Relaxed crystal structures

KBaCo4P4 (Cmmm), relaxed in r2SCAN:
{"group": "Cmmm", "cell": {"a": 5.287, "b": 12.65, "c": 5.286}, "sites": [["K", "2a", 0, 0, 0], ["Ba", "2c", 0.5, 0, 0.5], ["Co", "8m", 0.25, 0.25, 0.2501], ["P", "4i", 0, 0.3393, 0], ["P", "4j", 0, 0.1607, 0.5]]}

K2CoAs2 (Amm2), relaxed in r2SCAN:
{"group": "Amm2", "cell": {"a": 5.487, "b": 6.604, "c": 14.667}, "sites": [["K", "2a", 0, 0, 0], ["K", "2a", 0, 0, 0.367], ["K", "2b", 0.5, 0, 0.1648], ["K", "2b", 0.5, 0, 0.792], ["Co", "4c", 0.2276, 0, 0.5772], ["As", "4d", 0, 0.1847, 0.6864], ["As", "4e", 0.5, 0.1848, 0.4823]]}

KCoN (P42/mmc), relaxed in r2SCAN:
{"group": "P4_2/mmc", "cell": {"a": 3.503, "c": 9.303}, "sites": [["K", "2e", 0, 0, 0.25], ["Co", "2b", 0.5, 0.5, 0], ["N", "2c", 0, 0.5, 0]]}

KCaCo2N2 (P-4m2), relaxed in r2SCAN:
{"group": "P-4m2", "cell": {"a": 3.534, "c": 8.096}, "sites": [["K", "1a", 0, 0, 0], ["Ca", "1d", 0, 0, 0.5], ["Co", "2f", 0.5, 0.5, 0.2842], ["N", "2g", 0, 0.5, 0.2848]]}

KFeCoAs2 (I-4m2), relaxed in r2SCAN:
{"group": "I-4m2", "cell": {"a": 3.929, "c": 13.461}, "sites": [["K", "2a", 0, 0, 0], ["Co", "2c", 0, 0.5, 0.25], ["Fe", "2d", 0, 0.5, 0.75], ["As", "4e", 0, 0, 0.3479]]}

KCo4S4 (Cmmm), relaxed in r2SCAN:
{"group": "Cmmm", "cell": {"a": 5.248, "b": 13.488, "c": 5.247}, "sites": [["K", "2a", 0, 0, 0], ["Co", "8m", 0.25, 0.25, 0.2498], ["S", "4i", 0, 0.3456, 0], ["S", "4j", 0, 0.1548, 0.5]]}
